Relaxed structures: Fm-3m PbS(100) on P-4m2 Ga2AsP(100) [zincblende (110)]

6 cells of PbS(100) on 5 of Ga2AsP(100), with [01-3] along [02-1]; the film is strained by +4.1% and −1.4% in the plane and −0.2% along its normal. The learned potential PET-MAD placed the film on the substrate, for up to three pairs of terminations. DFT then relaxed up to 6 Å on each side of the interface, with the rest of the substrate held and the rest of the film rigid, and the same atoms of each slab alone.

The strained slab of Fm-3m PbS(100) alone (48 Pb and 48 S atoms), relaxed in r2SCAN+rVV10:
96
Lattice="-7.8245 5.5611 0 -3.9122 -11.1223 0 0 0 34.56" pbc="T T F"
Pb -4.163 -10.404 6.927
Pb -6.118 -6.693 6.927
Pb -2.207 -4.843 6.927
Pb -8.075 -2.989 6.927
Pb -4.162 -1.132 6.927
Pb -6.119 2.572 6.927
S -2.905 -7.649 6.97
S -8.773 -5.796 6.969
S -4.86 -3.938 6.97
S -0.949 -2.088 6.969
S -6.817 -0.234 6.969
S -2.904 1.623 6.97
S -3.994 -10.408 9.699
Pb -3.047 -7.63 9.74
S -5.951 -6.702 9.698
Pb -8.915 -5.776 9.74
S -2.038 -4.847 9.698
Pb -5.003 -3.924 9.74
S -7.906 -2.994 9.699
Pb -1.091 -2.069 9.74
S -3.995 -1.141 9.699
Pb -6.959 -0.216 9.74
Pb -3.047 1.637 9.74
S -5.95 2.568 9.699
Pb -4.036 -10.407 12.831
S -3.058 -7.626 12.831
Pb -5.992 -6.699 12.831
S -8.926 -5.772 12.831
Pb -2.079 -4.846 12.831
S -5.014 -3.919 12.831
Pb -7.948 -2.992 12.831
S -1.101 -2.065 12.831
Pb -4.036 -1.138 12.831
S -6.97 -0.211 12.831
S -3.058 1.642 12.831
Pb -5.992 2.569 12.831
S -4.036 -10.407 15.798
Pb -3.058 -7.626 15.798
S -5.992 -6.699 15.798
Pb -8.926 -5.772 15.798
S -2.079 -4.846 15.798
Pb -5.014 -3.919 15.798
S -7.948 -2.992 15.798
Pb -1.101 -2.065 15.798
S -4.036 -1.138 15.798
Pb -6.97 -0.211 15.798
Pb -3.058 1.642 15.798
S -5.992 2.569 15.798
Pb -4.036 -10.407 18.764
S -3.058 -7.626 18.764
Pb -5.992 -6.699 18.764
S -8.926 -5.772 18.764
Pb -2.079 -4.846 18.764
S -5.014 -3.919 18.764
Pb -7.948 -2.992 18.764
S -1.101 -2.065 18.764
Pb -4.036 -1.138 18.764
S -6.97 -0.211 18.764
S -3.058 1.642 18.764
Pb -5.992 2.569 18.764
S -4.036 -10.407 21.731
Pb -3.058 -7.626 21.731
S -5.992 -6.699 21.731
Pb -8.926 -5.772 21.731
S -2.079 -4.846 21.731
Pb -5.014 -3.919 21.731
S -7.948 -2.992 21.731
Pb -1.101 -2.065 21.731
S -4.036 -1.138 21.731
Pb -6.97 -0.211 21.731
Pb -3.058 1.642 21.731
S -5.992 2.569 21.731
Pb -4.024 -10.411 24.823
Pb -5.98 -6.703 24.823
Pb -2.068 -4.849 24.823
Pb -7.936 -2.996 24.823
Pb -4.024 -1.142 24.823
Pb -5.98 2.566 24.823
S -3.011 -7.629 24.864
S -8.88 -5.775 24.864
S -4.968 -3.921 24.864
S -1.055 -2.067 24.864
S -6.924 -0.214 24.864
S -3.011 1.64 24.864
S -3.885 -10.43 27.594
Pb -3.18 -7.624 27.633
S -5.841 -6.722 27.594
Pb -9.048 -5.77 27.633
S -1.929 -4.869 27.594
Pb -5.136 -3.916 27.633
S -7.797 -3.015 27.594
Pb -1.224 -2.063 27.633
S -3.885 -1.161 27.594
Pb -7.092 -0.209 27.633
Pb -3.18 1.645 27.633
S -5.841 2.546 27.594

The interface (30 As, 60 Ga, 30 P, 48 Pb and 48 S atoms), relaxed in r2SCAN+rVV10:
216
Lattice="-7.8245 5.5611 0 -3.9122 -11.1223 0 0 0 60.48" pbc="T T F"
P -5.868 -8.175 7.47
P -9.78 -2.614 7.47
P -5.868 -2.614 7.47
P -1.956 -2.614 7.47
P -5.868 2.947 7.47
Ga -3.914 -9.314 8.011
Ga -7.826 -3.753 8.011
Ga -3.914 -3.753 8.011
Ga -7.826 1.808 8.011
Ga -3.914 1.808 8.011
Ga -5.863 -7.006 9.537
Ga -9.775 -1.445 9.537
Ga -5.863 -1.445 9.537
Ga -1.951 -1.445 9.537
Ga -5.863 4.116 9.537
As -7.82 -5.57 9.581
As -3.908 -5.57 9.581
As -7.82 -0.009 9.581
As -3.908 -0.009 9.581
As -7.82 5.553 9.581
P -5.867 -8.326 11.538
P -9.779 -2.765 11.538
P -5.867 -2.765 11.538
P -1.955 -2.765 11.538
P -5.867 2.796 11.538
Ga -3.91 -9.679 11.552
Ga -7.823 -4.118 11.552
Ga -3.91 -4.118 11.552
Ga -7.823 1.444 11.552
Ga -3.91 1.443 11.552
Ga -5.868 -7 13.499
As -7.824 -5.561 13.499
As -3.912 -5.561 13.499
Ga -9.781 -1.439 13.499
Ga -5.868 -1.439 13.499
Ga -1.956 -1.439 13.499
As -7.824 0 13.499
As -3.912 0 13.499
As 0 0 13.499
Ga -5.868 4.122 13.499
Ga -3.912 -9.683 15.455
P -5.868 -8.342 15.455
Ga -7.825 -4.122 15.455
Ga -3.912 -4.122 15.455
P -9.781 -2.781 15.455
P -5.868 -2.781 15.455
P -1.956 -2.781 15.455
Ga -7.825 1.439 15.455
Ga -3.912 1.439 15.455
P -5.868 2.781 15.455
Ga -5.868 -7 17.411
As -7.824 -5.561 17.411
As -3.912 -5.561 17.411
Ga -9.781 -1.439 17.411
Ga -5.868 -1.439 17.411
Ga -1.956 -1.439 17.411
As -7.824 0 17.411
As -3.912 0 17.411
As 0 0 17.411
Ga -5.868 4.122 17.411
Ga -3.912 -9.683 19.367
P -5.868 -8.342 19.367
Ga -7.825 -4.122 19.367
Ga -3.912 -4.122 19.367
P -9.781 -2.781 19.367
P -5.868 -2.781 19.367
P -1.956 -2.781 19.367
Ga -7.825 1.439 19.367
Ga -3.912 1.439 19.367
P -5.868 2.781 19.367
Ga -5.868 -7 21.323
As -7.824 -5.561 21.323
As -3.912 -5.561 21.323
Ga -9.781 -1.439 21.323
Ga -5.868 -1.439 21.323
Ga -1.956 -1.439 21.323
As -7.824 0 21.323
As -3.912 0 21.323
As 0 0 21.323
Ga -5.868 4.122 21.323
Ga -3.912 -9.683 23.28
P -5.868 -8.342 23.28
Ga -7.825 -4.122 23.28
Ga -3.912 -4.122 23.28
P -9.781 -2.781 23.28
P -5.868 -2.781 23.28
P -1.956 -2.781 23.28
Ga -7.825 1.439 23.28
Ga -3.912 1.439 23.28
P -5.868 2.781 23.28
Ga -5.885 -6.997 25.213
As -7.846 -5.571 25.233
As -3.922 -5.558 25.244
Ga -9.775 -1.41 25.186
Ga -5.86 -1.395 25.176
Ga -1.962 -1.435 25.248
As -3.922 -11.108 25.269
As -7.821 0.045 25.274
As -3.905 0.035 25.265
Ga -5.888 4.106 25.272
P -9.793 -2.816 27.105
P -5.859 -2.841 27.058
P -5.908 -8.348 27.185
Ga -7.823 -4.13 27.191
Ga -3.873 -4.147 27.242
P -1.971 -2.763 27.215
Ga -3.951 -9.69 27.271
Ga -3.972 1.432 27.284
Ga -7.831 1.473 27.293
P -5.875 2.829 27.29
Ga -9.794 -1.069 28.602
Ga -5.945 -1.135 28.582
Ga -5.856 -6.577 28.695
Ga -9.734 -6.785 29.181
Ga -1.937 -1.418 29.185
As -3.953 -11.012 29.289
As -7.786 -5.308 29.298
As -3.988 0.018 29.303
As -7.835 0.099 29.348
As -3.878 -5.416 29.374
S -1.683 -2.676 31.143
S -5.503 3.643 31.396
Pb -5.529 1.007 31.666
Pb -0.229 -0.451 32.149
S -3.182 -8.516 32.296
Pb -5.823 -7.796 32.261
Pb -7.908 -4.31 32.278
Pb -4.195 -2.23 32.253
S -7.382 -1.69 32.308
Pb -9.895 -0.47 32.286
S -5.163 -4.808 32.438
S -2.838 0.733 32.474
S -5.932 -7.712 35.083
S -3.862 -2.197 35.071
Pb -7.095 -1.33 35.116
Pb -3.106 -8.712 35.16
Pb -5.127 -4.948 35.193
S -9.847 -0.37 35.169
Pb -3.172 0.616 35.198
S -5.968 1.484 35.179
Pb -9.067 -6.905 35.298
S -7.959 -4.1 35.297
Pb -8.921 2.43 35.332
S -7.863 5.146 35.286
S -3.083 -8.71 38.175
Pb -6.017 -7.783 38.175
S -8.951 -6.857 38.175
Pb -2.105 -5.93 38.175
S -5.039 -5.003 38.175
Pb -7.973 -4.076 38.175
S -1.127 -3.149 38.175
Pb -4.061 -2.222 38.175
S -6.995 -1.295 38.175
Pb -0.149 -0.369 38.175
S -3.083 0.558 38.175
Pb -6.017 1.485 38.175
Pb -3.083 -8.71 41.141
S -6.017 -7.783 41.141
Pb -8.951 -6.857 41.141
S -2.105 -5.93 41.141
Pb -5.039 -5.003 41.141
S -7.973 -4.076 41.141
Pb -1.127 -3.149 41.141
S -4.061 -2.222 41.141
Pb -6.995 -1.295 41.141
S -0.149 -0.369 41.141
Pb -3.083 0.558 41.141
S -6.017 1.485 41.141
S -3.083 -8.71 44.108
Pb -6.017 -7.783 44.108
S -8.951 -6.857 44.108
Pb -2.105 -5.93 44.108
S -5.039 -5.003 44.108
Pb -7.973 -4.076 44.108
S -1.127 -3.149 44.108
Pb -4.061 -2.222 44.108
S -6.995 -1.295 44.108
Pb -0.149 -0.369 44.108
S -3.083 0.558 44.108
Pb -6.017 1.485 44.108
Pb -3.083 -8.71 47.074
S -6.017 -7.783 47.074
Pb -8.951 -6.857 47.074
S -2.105 -5.93 47.074
Pb -5.039 -5.003 47.074
S -7.973 -4.076 47.074
Pb -1.127 -3.149 47.074
S -4.061 -2.222 47.074
Pb -6.995 -1.295 47.074
S -0.149 -0.369 47.074
Pb -3.083 0.558 47.074
S -6.017 1.485 47.074
Pb -6.005 -7.787 50.167
S -8.905 -6.859 50.208
Pb -2.093 -5.934 50.167
S -4.993 -5.005 50.208
Pb -7.961 -4.08 50.167
S -10.861 -3.152 50.208
Pb -4.049 -2.226 50.167
S -6.949 -1.298 50.208
Pb -0.137 -0.372 50.167
S -3.037 0.556 50.208
Pb -6.005 1.481 50.167
S -8.905 2.41 50.208
S -5.866 -7.806 52.938
S -7.822 -4.099 52.938
S -3.91 -2.245 52.938
S -9.778 -0.392 52.938
S -5.866 1.462 52.938
S -7.822 5.17 52.938
Pb -3.205 -8.708 52.977
Pb -9.073 -6.854 52.977
Pb -5.161 -5.001 52.977
Pb -1.249 -3.147 52.977
Pb -7.117 -1.293 52.977
Pb -3.205 0.561 52.977
